Relaxed structures: R-3m NaN3(11-20) on R-3 BaSnF6(11-20)

2 cells of NaN3(11-20) on 2 of BaSnF6(11-20), with [2-201] along [1-102]; the film is strained by +3.1% and −4.0% in the plane and +1.5% along its normal. The learned potential PET-MAD placed the film on the substrate, for up to three pairs of terminations. DFT then relaxed up to 6 Å on each side of the interface, with the rest of the substrate held and the rest of the film rigid, and the same atoms of each slab alone.

The interface (10 Ba, 60 F, 66 N, 22 Na and 10 Sn atoms), relaxed in r2SCAN+rVV10:
168
Lattice="-1.2212 6.3382 0 -9.7594 0 0 0 0 51.2" pbc="T T F"
F -8.909 2.129 6.828
F -4.029 2.129 6.828
F -6.449 3.863 7.136
F -1.569 3.863 7.136
F -8.717 4.99 7.815
F -3.837 4.99 7.815
Sn -7.957 3.184 8.179
Sn -3.077 3.184 8.179
Ba -10.963 6.325 8.401
Ba -6.084 6.325 8.401
F -7.142 1.412 8.617
F -2.262 1.412 8.617
F -9.449 2.666 9.387
F -4.569 2.666 9.387
F -7.033 4.037 9.739
F -2.153 4.037 9.739
F -9.478 5.479 10.498
F -4.599 5.479 10.498
F -5.749 0.502 10.919
F -0.87 0.502 10.919
F -7.996 1.794 11.57
F -3.116 1.794 11.57
Ba -5.5 3.169 11.935
Ba -0.621 3.169 11.935
Sn -8.54 6.334 12.015
Sn -3.66 6.334 12.015
F -7.862 4.525 12.415
F -2.982 4.525 12.415
F -10.115 5.825 13.087
F -5.235 5.825 13.087
F -6.368 0.873 13.502
F -1.488 0.873 13.502
F -8.882 2.297 14.158
F -4.002 2.297 14.158
F -6.356 3.682 14.573
F -1.476 3.682 14.573
F -8.609 4.983 15.245
F -3.729 4.983 15.245
Ba -4.88 0 15.66
Ba 0 0 15.66
Sn -7.93 3.169 15.66
Sn -3.05 3.169 15.66
F -7.251 1.356 16.075
F -2.372 1.356 16.075
F -9.504 2.656 16.747
F -4.625 2.656 16.747
F -6.979 4.042 17.162
F -2.099 4.042 17.162
F -9.492 5.466 17.818
F -4.612 5.466 17.818
F -5.745 0.513 18.233
F -0.866 0.513 18.233
F -7.999 1.814 18.905
F -3.119 1.814 18.905
Sn -7.319 0.004 19.306
Sn -2.443 0.005 19.308
Ba -10.366 3.171 19.338
Ba -5.488 3.173 19.347
F -7.865 4.54 19.734
F -2.973 4.548 19.75
F -10.114 5.829 20.385
F -5.231 5.839 20.394
F -6.387 0.866 20.815
F -1.508 0.886 20.808
F -8.856 2.293 21.511
F -3.987 2.28 21.529
F -6.377 3.705 21.908
F -1.487 3.666 21.966
F -8.676 4.938 22.594
F -3.793 4.952 22.591
Ba -1.246 6.315 22.917
Sn -7.917 3.161 23.02
Sn -3.061 3.154 23.039
Ba -6.139 6.329 22.999
F -7.155 1.387 23.433
F -2.346 1.363 23.479
F -9.428 2.508 24.122
F -4.623 2.684 24.132
F -7.053 4.076 24.518
F -2.296 4.143 24.555
N -9.814 5.956 25.378
N -5.364 6.272 25.729
Na -4.198 4.115 26.091
N -9.605 5.031 26.071
N -3.665 0.921 26.182
Na -8.754 1.866 26.217
N -3.212 1.897 26.622
N -9.377 4.122 26.773
N -6.895 1.677 27.72
N -6.342 2.708 27.825
N -2.749 5.121 27.802
Na -7.026 5.833 27.768
N -0.371 0.817 27.925
N -5.799 3.74 27.927
N -2.171 6.14 27.86
Na -1.535 2.986 28.002
N -4.291 0.321 29.566
Na -8.485 1.276 29.686
N -3.668 1.308 29.69
Na -4.261 4.49 29.681
N -8.474 5.448 29.718
N -3.049 2.295 29.815
N -9.724 3.469 29.817
N -9.101 4.459 29.774
N -7.19 2.058 31.543
N -6.378 2.907 31.547
Na -1.496 2.905 31.546
N -2.921 5.227 31.543
Na -6.986 6.074 31.546
N -2.109 6.077 31.547
N -9.834 0.587 31.551
N -5.565 3.756 31.551
N -4.445 0.473 33.345
Na -8.51 1.321 33.349
N -3.633 1.323 33.349
N -9.935 3.642 33.345
N -9.123 4.492 33.349
Na -4.241 4.49 33.349
N -2.82 2.172 33.353
N -8.31 5.341 33.353
N -7.19 2.058 35.147
N -2.921 5.227 35.147
N -9.834 0.587 35.156
N -6.378 2.907 35.151
Na -1.496 2.905 35.151
N -5.565 3.756 35.156
Na -6.986 6.074 35.151
N -2.109 6.077 35.151
N -4.445 0.473 36.949
N -9.935 3.642 36.949
Na -8.51 1.321 36.953
N -3.633 1.323 36.953
N -2.82 2.172 36.958
N -9.123 4.492 36.953
Na -4.241 4.49 36.953
N -8.31 5.341 36.958
N -9.834 0.587 38.76
N -7.19 2.058 38.751
N -6.378 2.907 38.755
Na -1.496 2.905 38.755
N -5.565 3.756 38.76
N -2.921 5.227 38.751
Na -6.986 6.074 38.755
N -2.109 6.077 38.755
N -4.239 0.389 40.527
N -9.729 3.558 40.527
Na -8.514 1.371 40.589
N -3.614 1.377 40.603
N -9.104 4.546 40.603
Na -4.245 4.54 40.589
N -2.99 2.367 40.682
N -8.48 5.536 40.682
N -6.876 2.009 42.265
N -2.607 5.178 42.265
N -6.352 3.05 42.366
N -2.082 6.219 42.366
N -0.335 0.922 42.464
Na -1.42 3.079 42.507
N -5.825 4.091 42.464
Na -6.91 6.249 42.507
Na -8.448 1.552 44.048
Na -4.179 4.721 44.048
N -3.847 0.501 44.093
N -9.337 3.671 44.093
N -3.473 1.603 44.24
N -8.963 4.771 44.24
N -3.098 2.704 44.383
N -8.588 5.873 44.383

The strained slab of R-3m NaN3(11-20) alone (66 N and 22 Na atoms), relaxed in r2SCAN+rVV10:
88
Lattice="-1.2212 6.3382 0 -9.7594 0 0 0 0 32" pbc="T T F"
N -3.149 2.651 6.8
N -8.64 5.819 6.801
N -3.528 1.55 6.934
N -9.022 4.718 6.931
N -3.903 0.446 7.068
Na -8.484 1.505 7.08
N -9.399 3.615 7.061
Na -4.21 4.675 7.083
Na -6.96 6.204 8.648
N -0.354 0.884 8.69
Na -1.469 3.034 8.65
N -5.843 4.052 8.691
N -6.381 3.014 8.777
N -2.111 6.183 8.778
N -6.918 1.977 8.858
N -2.645 5.145 8.862
N -3.649 1.357 10.544
N -3.017 2.345 10.476
N -9.138 4.526 10.544
N -8.507 5.514 10.475
N -4.281 0.371 10.609
Na -8.547 1.353 10.554
N -9.77 3.539 10.61
Na -4.279 4.522 10.554
N -9.866 0.588 12.398
N -7.222 2.058 12.389
N -6.41 2.908 12.393
Na -1.528 2.906 12.393
N -5.597 3.757 12.398
N -2.953 5.227 12.389
Na -7.018 6.075 12.393
N -2.141 6.077 12.393
N -4.477 0.474 14.191
Na -8.542 1.321 14.195
N -3.665 1.323 14.196
N -2.852 2.172 14.2
N -9.967 3.643 14.191
N -9.155 4.492 14.196
Na -4.273 4.49 14.195
N -8.342 5.341 14.2
N -9.866 0.588 16.002
N -7.222 2.058 15.994
N -6.41 2.908 15.998
Na -1.528 2.906 15.997
N -5.597 3.757 16.002
N -2.953 5.227 15.994
Na -7.018 6.075 15.997
N -2.141 6.077 15.998
N -4.477 0.474 17.796
Na -8.542 1.321 17.799
N -3.665 1.323 17.8
N -2.852 2.172 17.804
N -9.967 3.643 17.796
N -9.155 4.492 17.8
Na -4.273 4.49 17.799
N -8.342 5.341 17.804
N -9.866 0.588 19.606
N -7.222 2.058 19.598
N -6.41 2.908 19.602
Na -1.528 2.906 19.602
N -5.597 3.757 19.606
N -2.953 5.227 19.598
Na -7.018 6.075 19.602
N -2.141 6.077 19.602
N -4.271 0.39 21.374
Na -8.546 1.371 21.436
N -3.646 1.377 21.45
N -9.761 3.559 21.374
N -9.136 4.546 21.45
Na -4.277 4.54 21.436
N -3.022 2.367 21.529
N -8.512 5.536 21.529
N -6.908 2.009 23.112
N -2.639 5.178 23.112
N -6.383 3.05 23.213
N -2.114 6.219 23.213
N -0.367 0.922 23.31
N -5.857 4.091 23.31
Na -1.452 3.08 23.354
Na -6.942 6.249 23.354
N -3.878 0.502 24.94
Na -8.479 1.552 24.895
N -9.369 3.671 24.94
Na -4.21 4.721 24.895
N -3.505 1.603 25.087
N -8.995 4.772 25.087
N -3.13 2.704 25.23
N -8.62 5.873 25.23
